Relaxed structures: amorphous Zn80Sn12Hf8 oxide

A learned potential made each cell by melting and quenching, and DFT then relaxed it at 0 K.

A cell of the glass, with its volume free (Hf4O54Sn5Zn36), relaxed in r2SCAN+rVV10:
99
Lattice="10.5757 0 0 0 10.5757 0 0 0 10.5757" pbc="T T T"
Zn 3.031 1.288 0.133
O 9.567 10.164 0.227
O 9.276 7.3 0.336
Zn 5.702 5.314 0.439
O 1.507 5.461 0.352
O 3.958 10.151 0.356
O 6.736 9.239 0.456
Zn 0.118 1.184 0.659
Zn 3.132 6.426 0.817
O 6.708 1.296 0.865
Zn 2.622 3.811 0.867
O 9.258 2.612 1.161
Zn 2.421 9.184 1.221
Zn 0.114 6.434 1.297
Zn 7.846 8.042 1.461
O 1.34 2.642 1.636
O 4.095 4.835 1.571
O 6.481 6.621 1.743
Zn 5.237 0.189 1.812
O 1.298 0.009 1.93
O 3.855 1.704 2.141
O 6.667 3.705 2.214
O 3.3 7.736 2.186
Sn 7.8 2.06 2.491
Zn 10.454 3.583 2.624
Zn 7.59 5.299 2.599
O 9.665 5.392 2.639
Zn 4.771 3.468 2.74
O 0.386 7.758 2.843
Zn 5.158 7.548 2.856
Zn 10.288 9.739 2.914
O 8.595 0.268 3.055
Hf 2.076 1.418 3.241
O 5.586 9.482 3.308
O 8.339 8.376 3.369
Zn 2.11 7.416 3.738
O 6.411 1.48 3.902
O 9.036 2.857 3.969
O 1.223 3.021 4.148
Sn 9.52 6.898 4.094
O 0.682 0.241 4.439
Hf 7.261 10.038 4.447
O 7.844 5.752 4.49
O 4.537 3.922 4.684
O 2.009 5.623 4.746
O 5.049 6.874 4.717
O 3.425 1.217 4.782
O 2.68 8.876 4.752
Zn 4.246 9.832 4.809
Zn 9.943 1.481 5.089
Zn 8.187 3.988 5.283
Sn 5.228 2.157 5.454
Sn 3.819 5.661 5.647
Zn 6.736 6.83 5.606
O 10.269 7.82 5.655
Hf 1.011 4.1 5.814
O 5.686 0.146 5.901
O 8.513 0.454 5.936
O 7.432 8.598 5.92
Zn 1.464 9.727 5.908
O 9.837 4.886 5.991
O 6.911 3.09 6.468
Zn 2.481 1.505 6.607
O 0.631 2.181 6.626
Zn 9.225 9.305 6.662
O 2.892 7.025 6.899
Zn 1.073 7.407 6.97
O 4.191 2.262 7.173
O 2.926 10.353 7.341
Zn 7.589 1.421 7.365
O 4.704 5.177 7.42
O 7.394 6.192 7.446
O 1.939 4.419 7.575
O 0.395 9.376 7.62
Zn 4.846 10.446 7.708
Zn 9.175 5.571 7.754
Zn 6.467 4.508 7.858
Zn 6.989 8.089 7.882
Zn 3.609 3.724 8.284
Zn 4.108 6.984 8.305
O 5.232 8.616 8.287
Zn 0.004 2.221 8.488
O 10.547 6.772 8.454
O 8.394 9.191 8.603
O 6.227 0.841 8.78
O 9.871 4.081 8.909
Zn 1.845 10.103 8.868
O 8.727 1.62 8.982
Zn 0.932 5.157 9.126
O 1.324 1.281 9.634
Hf 10.136 8.493 9.589
O 6.675 4.066 9.761
Sn 7.748 0.081 10.022
Zn 5.684 2.345 10.029
O 3.824 2.95 10.021
Zn 8.507 3.38 10.1
O 4.551 6.752 10.133
O 1.477 8.676 10.157
Zn 5.077 8.661 10.26

A cell of the glass, with its volume free (Hf3O54Sn6Zn36), relaxed in r2SCAN+rVV10:
99
Lattice="10.5698 0 0 0 10.5698 0 0 0 10.5698" pbc="T T T"
Zn 8.3 0.739 0.11
Zn 0.048 9.016 0.133
O 0.227 1.596 0.207
Zn 8.767 6.715 0.203
Zn 5.939 9.243 0.18
O 5.908 3.107 0.322
Hf 10.281 3.584 0.29
O 1.861 9.614 0.301
O 8.522 4.836 0.511
O 6.46 0.383 0.77
O 4.194 8.582 0.982
O 8.686 2.396 1.185
O 6.949 7.846 1.226
O 9.209 9.887 1.228
Hf 4.933 1.505 1.349
Zn 2.493 4.269 1.502
Hf 4.978 6.827 1.573
Sn 7.335 3.805 1.75
Zn 0.875 6.617 1.769
Zn 10.261 0.885 1.927
O 3.11 6.03 1.903
O 0.496 4.475 2.016
O 9.464 7.133 2.118
Zn 2.599 9.439 2.1
O 3.642 2.998 2.405
O 5.86 5.069 2.507
Sn 8.252 8.641 2.55
O 4.095 0.209 2.754
O 6.207 2.428 2.939
O 1.311 0.391 2.999
O 1.662 7.995 3.109
O 8.485 4.158 3.502
O 9.407 1.541 3.616
Zn 2.78 1.578 3.58
Zn 10.385 3.493 3.55
Zn 9.023 5.986 3.646
O 4.944 7.532 3.617
O 7.079 9.883 3.646
Zn 7.512 1.2 3.744
Zn 3.082 6.718 3.814
Zn 5.112 9.457 3.775
Sn 4.839 3.857 3.87
O 7.728 7.303 4.302
O 9.724 9.294 4.298
O 0.21 6.099 4.463
O 1.138 2.54 4.642
Sn 0.206 0.647 4.756
O 3.565 5.114 4.894
Zn 6.043 6.54 4.973
Sn 0.69 8.014 4.95
O 3.985 2.374 5.061
Zn 7.879 3.533 5.307
O 6.157 4.499 5.31
Zn 8.02 8.961 5.268
O 7.22 1.684 5.649
O 2.644 7.597 5.66
O 1.346 9.863 5.714
O 4.844 9.932 5.705
Zn 5.33 1.225 5.942
Zn 2.372 3.318 5.947
Zn 10.5 5.483 6.292
Zn 3.121 9.38 6.419
O 9.216 4.101 6.519
O 10.049 0.984 6.643
O 5.333 6.948 6.818
O 10.41 7.415 6.807
O 1.7 4.98 6.913
Sn 3.387 6.187 6.935
Zn 5.494 3.817 7.004
O 7.635 9.408 7.019
Zn 8.132 0.752 7.13
Zn 5.713 9.017 7.174
Zn 10.331 2.713 7.523
O 1.829 2.27 7.642
Zn 0.864 10.527 7.744
O 5.236 1.944 7.764
Zn 8.958 8.302 7.944
O 3.985 4.554 8.057
O 2.775 10.169 8.157
Zn 3.505 1.405 8.363
O 6.728 4.255 8.43
Zn 8.502 4.916 8.356
O 2.726 7.271 8.498
Zn 2.044 4.046 8.624
Zn 0.841 7.437 8.628
Zn 6.149 6.911 8.764
O 10.375 9.304 8.782
O 8.24 1.387 8.905
O 10.13 4.036 8.929
O 8.108 6.829 8.861
O 5.362 8.775 9.002
Zn 6.663 2.377 9.107
Zn 3.339 8.788 9.635
Zn 5.104 4.432 9.689
O 5.3 6.167 10.318
O 3.726 1.392 10.367
O 1.764 3.808 10.416
O 0.207 7.021 10.45
Zn 1.927 0.944 10.541

A cell of the glass, with its volume free (Hf4O54Sn5Zn36), relaxed in r2SCAN+rVV10:
99
Lattice="10.6815 0 0 0 10.6815 0 0 0 10.6815" pbc="T T T"
O 9.94 4.281 0.087
Zn 1.51 9.857 0.14
O 5.201 9.246 0.426
O 2.236 5.753 0.461
O 5.527 6.624 0.501
Zn 8.495 2.982 0.611
O 10.607 6.866 0.56
Zn 9.329 10.573 0.556
Zn 5.722 4.751 0.9
O 10.063 1.656 0.984
Zn 3.516 7.147 1.032
O 8.093 8.82 0.989
O 0.105 9.638 1.421
O 1.762 3.434 1.52
O 2.529 0.147 1.64
Zn 1.348 1.611 1.579
Zn 4.449 10.664 1.612
O 7.29 3.961 1.722
Hf 0.441 5.199 1.678
Sn 6.346 8.155 1.672
O 5.366 1.645 1.792
Zn 9.836 8.064 1.974
O 4.768 4.385 2.624
O 9.57 6.328 2.898
O 5.67 9.616 2.941
Zn 9.726 1.828 3.005
O 10.124 3.73 2.977
Zn 2.967 3.931 2.994
O 3.705 7.503 2.987
Zn 1.516 9.824 2.979
Zn 8.407 4.809 3.087
O 6.723 6.82 3.102
Hf 6.094 2.827 3.185
O 1.638 5.482 3.329
O 7.837 1.564 3.49
Zn 4.986 6.107 3.64
O 0.34 0.628 3.845
Zn 7.103 10.512 3.846
O 0.495 8.436 3.924
O 8.491 9.142 4.036
Zn 1.988 7.196 4.106
Zn 8.318 7.167 4.231
Zn 4.407 9.035 4.287
Zn 0.597 4.21 4.486
O 2.23 3.033 4.564
O 7.471 3.984 4.555
O 2.832 10.085 4.616
O 4.999 2.278 4.703
Zn 2.035 1.152 4.965
Sn 10.079 9.834 5.024
O 4.8 5.191 5.308
Zn 8.199 2.253 5.404
Zn 3.725 3.523 5.743
O 6.39 10.496 5.693
O 5.17 7.981 5.795
O 9.445 0.912 6.047
Zn 6.802 4.85 6.128
O 7.799 6.845 6.091
O 2.426 7.147 6.054
O 10.667 4.559 6.234
Zn 2.41 9.116 6.338
Zn 5.596 1.413 6.361
Sn 6.878 8.779 6.56
O 0.568 9.494 6.621
O 1.408 1.392 6.839
Sn 4.222 6.436 6.801
O 7.056 2.711 6.902
Zn 0.162 2.842 6.908
O 8.853 9.125 6.914
Zn 1.31 5.694 7.104
O 4.17 2.292 7.36
O 3.052 4.848 7.402
Zn 9.267 7.221 7.422
O 3.437 10.016 7.658
O 5.845 5.31 7.753
Hf 10.251 0.087 7.892
Zn 4.624 3.907 8.35
Hf 2.745 1.209 8.398
O 9.828 2.122 8.415
O 0.156 6.586 8.397
Zn 7.863 2.2 8.472
O 6.323 9.136 8.472
O 4.342 7.297 8.618
O 8.045 6.908 9.126
O 1.126 0.134 9.212
Zn 6.115 6.54 9.243
Sn 4.377 9.234 9.254
O 1.974 2.775 9.436
O 9.1 10.201 9.387
Zn 7.867 8.801 9.658
O 4.172 0.596 9.791
Zn 9.482 5.947 9.896
Zn 1.369 7.093 9.855
Zn 0.153 2.694 9.981
O 7.374 1.893 10.211
O 4.764 3.707 10.253
O 2.705 8.43 10.351
Zn 5.493 1.838 10.528
Zn 2.872 4.004 10.612

A cell of the glass, with its volume free (Hf3O54Sn6Zn36), relaxed in r2SCAN+rVV10:
99
Lattice="10.6655 0 0 0 10.6655 0 0 0 10.6655" pbc="T T T"
Sn 3.048 0.386 0.073
O 2.297 4.68 0.186
Sn 8.769 7.445 0.232
Zn 1.146 8.37 0.187
Zn 9.023 10.512 0.21
O 7.081 0.159 0.406
Zn 5.309 7.959 0.405
O 1.756 1.88 0.517
Zn 5.714 4.792 0.571
O 7.741 5.736 0.766
O 10.66 6.768 0.816
O 9.922 1.185 1.236
O 2.199 9.585 1.393
O 4.319 0.759 1.578
O 7.063 3.337 1.576
O 8.48 8.551 1.904
Zn 5.822 1.866 1.952
Zn 8.5 2.141 2.1
Zn 2.736 4.92 2.091
O 4.669 5.269 2.087
O 5.51 8.573 2.165
Zn 7.069 9.867 2.208
Hf 0.759 2.178 2.319
Zn 7.77 4.999 2.536
Zn 3.985 9.668 2.498
Zn 0.426 6.828 2.763
O 9.907 3.373 2.915
O 2.24 6.536 3.029
O 2.171 3.353 3.096
Zn 5.333 6.903 3.133
O 7.367 0.897 3.152
O 9.395 6.027 3.384
Zn 1.455 9.776 3.359
Zn 8.912 8.064 3.734
O 0.709 0.868 3.769
O 5.22 2.432 3.834
Zn 5.013 4.331 3.869
O 6.568 5.583 3.914
O 0.156 8.498 4.006
O 3.284 9.96 4.252
Zn 3.891 1.141 4.5
Sn 9.631 4.45 4.619
Zn 2.914 6.695 4.812
O 7.994 3.364 4.931
O 4.708 7.532 4.883
O 7.458 8.431 4.926
Sn 6.837 1.743 4.996
Zn 2.224 3.498 5.044
O 3.61 4.844 5.179
O 5.644 0.196 5.269
Zn 10.389 1.131 5.413
Zn 7.029 6.642 5.478
O 0.282 3.33 5.664
Zn 0.62 8.698 5.914
Hf 4.927 9.197 5.907
O 8.496 0.761 5.984
O 2.929 1.947 5.964
O 8.91 5.645 6.084
O 2.03 7.47 6.349
Zn 8.096 9.46 6.415
O 5.911 2.975 6.589
Zn 7.456 4.264 6.734
O 0.746 10.635 6.651
Zn 4.645 4.633 6.81
O 6.221 5.811 7.038
O 9.696 8.548 7.153
O 3.589 9.937 7.176
Hf 2.326 0.923 7.515
O 6.282 8.892 7.503
Zn 10.635 3.709 7.601
Zn 9.648 6.661 7.58
Zn 2.009 6.154 7.68
Zn 8.395 1.52 7.842
O 8.692 3.443 8.053
O 6.609 0.921 8.242
O 3.3 4.75 8.203
O 0.349 5.456 8.332
O 1.171 2.41 8.395
Zn 10.52 9.835 8.443
Zn 5.462 2.45 8.458
Zn 6.521 6.908 8.581
Zn 3.064 8.809 8.6
O 9.537 0.705 9.104
O 3.737 1.659 9.127
O 8.468 6.241 9.101
Sn 6.322 10.038 9.35
O 1.808 10.305 9.256
Zn 2.607 3.303 9.483
O 2.225 7.396 9.471
O 6.283 3.816 9.628
Sn 8.197 4.326 9.881
Zn 3.434 5.909 9.876
Zn 0.027 1.958 10.047
O 5.216 6.41 10.041
O 7.079 8.292 10.015
O 4.457 9.543 9.998
O 9.991 8.925 10.174
Zn 0.514 5.282 10.327
O 9.951 3.748 10.576

A cell of the glass, with its volume free (Hf4O54Sn5Zn36), relaxed in r2SCAN+rVV10:
99
Lattice="10.6756 0 0 0 10.6756 0 0 0 10.6756" pbc="T T T"
O 8.958 0.659 0.198
O 1.605 7.025 0.158
Zn 10.332 7.62 0.236
Zn 4.674 3.295 0.305
Zn 6.675 6.146 0.465
Sn 3.373 6.092 0.637
O 6.351 2.293 0.66
O 7.993 4.721 0.78
O 5.174 10.201 1.073
O 3.306 1.971 1.222
Zn 9.849 4.51 1.191
O 5.064 5.104 1.213
O 2.467 9.46 1.224
O 9.682 8.961 1.633
O 0.62 0.754 1.873
Zn 7.384 3.332 1.947
O 1.081 4.051 1.857
O 10.168 6.314 1.876
O 6.873 7.214 2.021
Zn 5.949 1.052 2.061
Hf 9.17 0.325 2.175
Zn 6.199 8.966 2.202
Zn 0.879 9.272 2.212
O 9.01 2.353 2.444
Zn 3.627 10.345 2.419
Hf 1.834 2.269 2.591
O 3.034 6.428 2.575
Zn 8.73 7.419 2.58
O 7.359 10.48 2.716
Zn 5.942 5.656 3.013
Hf 1.111 5.979 3.134
O 4.744 9.145 3.524
O 7.073 4.241 3.615
O 0.956 7.91 3.586
O 2.679 0.678 3.911
O 5.394 1.488 3.899
O 2.879 3.382 4.084
Zn 3.772 7.579 4.093
Zn 9.464 3.045 4.159
O 9.976 10.352 4.201
O 0.607 2.282 4.375
O 10.444 4.825 4.424
O 8.551 7.374 4.542
Zn 6.675 2.761 4.731
O 5.426 6.504 4.694
Zn 10.186 8.502 4.757
Zn 5.49 10.333 4.841
Zn 0.961 0.408 4.948
O 2.11 5.71 4.989
Sn 3.844 1.985 5.177
Zn 6.79 7.77 5.385
O 8.309 2.122 5.489
Zn 8.645 0.207 5.572
Hf 1.285 3.845 5.628
Zn 9.365 5.981 5.572
O 7.087 9.716 5.594
Zn 5.027 5.088 5.866
O 3.271 8.287 5.854
O 5.3 3.215 6.114
O 4.502 0.504 6.392
O 0.166 7.567 6.367
O 2.618 2.668 6.713
Sn 2.227 6.815 6.677
O 1.224 10.514 6.844
O 10.629 2.968 6.902
Zn 3.155 9.88 7.03
Zn 8.768 3.147 7.132
O 8.822 5.226 7.218
O 3.994 5.759 7.384
O 6.586 7.772 7.422
O 9.144 10.021 7.361
O 1.419 5.116 7.456
Zn 7.217 9.629 7.572
Zn 1.072 1.62 7.677
Zn 5.658 1.95 7.795
Sn 0.036 8.951 7.905
Zn 3.312 4.052 8.215
Zn 8.036 6.766 8.231
O 1.966 8.112 8.194
Zn 10.469 5.473 8.416
O 7.471 2.756 8.477
Zn 5.205 6.821 8.494
O 6.442 0.256 8.717
O 9.76 7.355 9.013
O 4.358 2.597 9.084
O 3.447 10.242 9.112
O 6.701 5.805 9.298
O 1.302 1.878 9.584
Zn 7.95 4.209 9.605
O 0.558 9.564 9.788
Zn 7.543 1.411 9.918
O 10.115 4.29 9.888
Zn 5.229 10.2 9.914
Zn 3.133 1.333 9.995
O 4.229 7.531 10.116
Sn 2.46 8.727 10.065
O 2.944 4.511 10.184
Zn 1.209 3.708 10.317
Zn 0.162 0.646 10.522

A cell of the glass, with its volume free (Hf4O54Sn5Zn36), relaxed in r2SCAN+rVV10:
99
Lattice="10.6143 0 0 0 10.6143 0 0 0 10.6143" pbc="T T T"
O 1.925 9.834 0.049
O 2.697 6.656 0.086
Zn 3.379 8.512 0.069
O 6.873 0.084 0.234
Zn 7.706 4.511 0.242
O 1.257 3.655 0.595
Zn 9.403 6.661 0.609
O 4.229 1.068 0.769
Zn 10.327 2.482 0.968
O 7.972 8.181 0.983
Zn 4.916 2.922 1.053
Zn 0.94 8.438 1.099
O 5.006 8.957 1.323
Zn 8.956 9.937 1.285
O 4.105 4.617 1.357
Zn 2.56 0.428 1.492
Sn 2.05 5.201 1.707
O 8.266 5.456 1.786
O 0.459 6.488 1.751
Sn 5.844 0.291 2.003
O 10.325 9.139 2.465
O 1.203 1.073 2.635
O 5.966 2.224 2.559
Zn 7.444 7.066 2.566
O 2.504 9.28 2.625
O 9.617 2.808 2.809
O 7.743 10.577 2.779
Zn 4.718 5.358 3.043
O 3.009 6.562 3.012
O 5.71 6.976 3.22
O 2.057 3.99 3.286
Hf 4.209 8.299 3.281
Zn 8.894 4.51 3.362
Zn 10.415 7.221 3.444
Zn 8.568 1.494 3.726
Zn 0.792 2.622 3.714
O 5.044 10.152 3.689
Sn 0.989 10.059 3.848
O 8.538 7.586 4.14
Zn 8.433 9.476 4.262
Zn 5.808 2.787 4.374
O 10.286 5.495 4.52
O 9.909 0.266 4.708
O 4.775 4.39 4.691
O 7.605 4.842 4.833
O 0.852 8.23 4.805
Zn 2.233 6.834 4.856
Zn 2.976 3.747 4.993
Zn 3.992 0.148 5.166
O 7.437 2.023 5.242
O 3.778 8.067 5.264
O 2.164 10.575 5.461
O 1.352 2.714 5.668
Sn 8.811 6.262 5.739
O 4.8 1.785 5.815
O 2.275 5.332 5.985
Zn 5.741 5.453 5.976
O 7.708 10.071 5.985
Zn 0.542 4.458 6.115
Zn 7.943 3.485 6.402
Zn 9.356 0.374 6.628
Hf 6.369 0.884 6.703
O 7.072 6.776 6.685
Zn 0.683 8.715 6.722
O 5.211 9.765 6.702
Zn 1.642 1.212 6.889
Zn 6.97 8.625 6.921
O 9.419 4.57 6.959
O 9.743 7.554 6.964
Sn 3.986 8.284 7.307
O 6.455 4.212 7.474
O 4.622 6.419 7.544
O 0.267 10.456 7.61
Zn 3.031 5.255 7.704
O 8.166 1.515 7.78
O 2.112 7.982 7.835
Zn 6.775 5.89 8.484
O 5.721 1.271 8.61
Zn 5.363 3.189 8.643
O 1.15 4.897 8.583
Zn 9.117 7.778 8.749
O 2.293 1.431 8.78
O 7.535 8.898 8.762
Zn 9.862 4.524 8.87
O 3.789 4.127 9.114
Zn 1.322 6.769 9.213
O 4.518 9.124 9.205
Zn 4.015 0.542 9.394
Zn 0.652 0.065 9.487
Zn 2.044 3.254 9.496
O 8.55 5.874 9.502
Hf 7.815 1.577 9.745
O 10.544 7.853 10.032
O 9.099 3.172 10.109
O 5.943 6.637 10.113
Zn 4.347 5.636 10.274
O 6.479 3.096 10.398
Hf 6.4 8.582 10.359
O 9.618 0.674 10.594
